Relaxed structures from a DFT study of Sc on Cu's site in Cu (Fm-3m)

They can include metastable forms and reference structures, such as a clean host or a free molecule. Learned potentials proposed many of the starting structures, and made any amorphous part.

A periodic cell (Cu107Sc), relaxed in PBEsol:
108
Lattice="0 0 10.6901 10.6901 0 0 0 10.6901 0" pbc="T T T"
Cu 1.779 0.003 1.777
Cu 5.287 0.003 1.835
Cu 8.963 0.003 1.835
Cu 0.012 1.795 1.788
Cu 3.547 1.795 1.787
Cu 7.125 1.841 1.834
Cu 1.779 3.573 1.785
Cu 5.333 3.581 1.788
Cu 8.916 3.581 1.788
Cu 0.004 5.349 1.785
Cu 3.555 5.348 1.785
Cu 7.125 5.348 1.777
Cu 1.779 7.124 1.785
Cu 5.333 7.117 1.788
Cu 8.916 7.116 1.788
Cu 0.012 8.902 1.787
Cu 3.547 8.903 1.788
Cu 7.124 8.855 1.835
Cu 7.125 0.003 3.55
Cu 0.023 0.004 3.585
Cu 3.536 0.004 3.585
Cu 1.779 1.792 3.566
Cu 5.334 1.795 3.574
Cu 8.916 1.794 3.574
Cu 0.003 3.571 3.565
Cu 3.556 3.572 3.564
Cu 7.124 3.592 3.585
Cu 1.779 5.348 3.565
Cu 5.336 5.348 3.566
Cu 8.913 5.348 3.566
Cu 0.003 7.125 3.565
Cu 3.556 7.125 3.565
Cu 7.124 7.105 3.585
Cu 1.78 8.905 3.566
Cu 5.333 8.902 3.574
Cu 8.916 8.902 3.574
Cu 1.779 0.003 5.341
Cu 5.344 0.003 5.342
Cu 8.905 0.003 5.342
Cu 0.004 1.792 5.341
Cu 3.555 1.792 5.341
Cu 7.125 1.784 5.342
Cu 1.779 3.572 5.341
Cu 5.336 3.573 5.342
Cu 8.913 3.573 5.341
Cu 0.003 5.348 5.341
Cu 3.555 5.348 5.341
Cu 7.125 5.348 5.341
Cu 1.779 7.125 5.341
Cu 5.336 7.124 5.341
Cu 8.913 7.124 5.341
Cu 0.004 8.905 5.341
Cu 3.555 8.905 5.342
Cu 7.124 8.913 5.341
Cu 0.024 0.003 7.097
Cu 3.535 0.003 7.098
Cu 7.124 0.003 7.132
Cu 1.779 1.792 7.117
Cu 5.333 1.796 7.109
Cu 8.916 1.795 7.109
Cu 0.003 3.572 7.118
Cu 3.556 3.572 7.118
Cu 7.125 3.592 7.098
Cu 1.779 5.348 7.118
Cu 5.336 5.348 7.117
Cu 8.913 5.348 7.117
Cu 0.003 7.125 7.118
Cu 3.556 7.125 7.118
Cu 7.125 7.104 7.097
Cu 1.779 8.905 7.117
Cu 5.333 8.902 7.109
Cu 8.916 8.902 7.109
Cu 5.285 0.004 8.847
Cu 8.964 0.003 8.848
Cu 7.124 1.842 8.848
Cu 7.124 8.854 8.847
Cu 1.78 0.003 8.906
Cu 0.012 1.795 8.895
Cu 3.547 1.795 8.895
Cu 1.78 3.573 8.898
Cu 5.333 3.581 8.895
Cu 8.916 3.581 8.895
Cu 0.004 5.348 8.898
Cu 3.555 5.348 8.898
Cu 7.125 5.349 8.906
Cu 1.779 7.124 8.898
Cu 5.333 7.116 8.895
Cu 8.916 7.115 8.895
Cu 0.012 8.902 8.895
Cu 3.546 8.902 8.895
Cu 3.571 0.003 10.686
Sc 7.124 0.003 10.686
Cu 10.678 0.003 10.686
Cu 1.779 1.784 10.687
Cu 5.287 1.841 10.686
Cu 8.963 1.842 10.686
Cu 0.023 3.592 10.687
Cu 3.536 3.592 10.687
Cu 7.125 3.556 10.686
Cu 1.779 5.348 10.687
Cu 5.344 5.348 10.687
Cu 8.906 5.348 10.686
Cu 0.023 7.105 10.687
Cu 3.535 7.104 10.687
Cu 7.124 7.14 10.687
Cu 1.78 8.913 10.687
Cu 5.286 8.854 10.686
Cu 8.963 8.854 10.687
